Relaxed structures: F-43m CdTe(110) on F-43m YPtSb(110)

1 cell of CdTe(110) on 1 of YPtSb(110), with [1-10] along [1-10]; the film is strained by +0.6% and +0.6% in the plane and −0.4% along its normal. The learned potential PET-MAD placed the film on the substrate, for up to three pairs of terminations. DFT then relaxed up to 6 Å on each side of the interface, with the rest of the substrate held and the rest of the film rigid, and the same atoms of each slab alone.

The interface (10 Cd, 10 Pt, 10 Sb, 10 Te and 10 Y atoms), relaxed in r2SCAN+rVV10:
50
Lattice="4.6425 0 0 0 6.5655 0 0 0 57.6" pbc="T T F"
Sb 2.32 6.561 6.669
Y 2.323 3.272 6.769
Pt 0.002 4.957 6.964
Y 0 0.022 9.093
Pt 2.319 1.679 9.073
Sb 4.642 3.266 9.099
Sb 2.321 0 11.411
Y 2.321 3.283 11.411
Pt 0 4.924 11.411
Y 0 0 13.732
Pt 2.321 1.641 13.732
Sb 0 3.283 13.732
Sb 2.321 0 16.053
Y 2.321 3.283 16.053
Pt 0 4.924 16.053
Y 0 0 18.375
Pt 2.321 1.641 18.375
Sb 0 3.283 18.375
Sb 2.321 0 20.696
Y 2.321 3.283 20.696
Pt 0 4.924 20.696
Y 0 0 23.017
Pt 2.321 1.641 23.017
Sb 0 3.283 23.017
Y 2.322 3.292 25.335
Pt 0.001 4.955 25.346
Sb 2.322 6.55 25.331
Pt 2.323 1.606 27.501
Sb 0.001 3.197 27.627
Y 0.002 6.527 27.685
Te 2.325 6.512 29.931
Cd 0.009 4.489 30.103
Cd 2.328 1.419 32.331
Te 0.007 3.051 32.453
Cd 0.009 4.774 34.686
Te 2.33 6.4 34.685
Cd 2.33 1.491 36.984
Te 0.009 3.117 36.983
Cd 0.009 4.774 39.283
Te 2.33 6.4 39.282
Cd 2.33 1.491 41.582
Te 0.009 3.117 41.581
Cd 0.009 4.774 43.88
Te 2.33 6.4 43.88
Cd 2.33 1.491 46.179
Te 0.009 3.117 46.178
Te 2.33 6.355 48.435
Cd 0.01 4.713 48.551
Cd 2.332 1.963 50.162
Te 0.01 3.269 50.955

The strained slab of F-43m CdTe(110) alone (10 Cd and 10 Te atoms), relaxed in r2SCAN+rVV10:
20
Lattice="4.6425 0 0 0 6.5655 0 0 0 34.56" pbc="T T F"
Te 2.34 6.52 6.758
Cd 0.018 5.22 7.554
Cd 2.342 1.406 9.16
Te 0.018 3.045 9.278
Cd 0.019 4.749 11.533
Te 2.341 6.375 11.532
Cd 2.34 1.466 13.832
Te 0.019 3.092 13.831
Cd 0.019 4.749 16.13
Te 2.341 6.375 16.129
Cd 2.34 1.466 18.429
Te 0.019 3.092 18.428
Cd 0.019 4.749 20.728
Te 2.341 6.375 20.727
Cd 2.34 1.466 23.026
Te 0.019 3.092 23.026
Te 2.34 6.33 25.282
Cd 0.02 4.689 25.398
Cd 2.342 1.938 27.009
Te 0.021 3.244 27.802
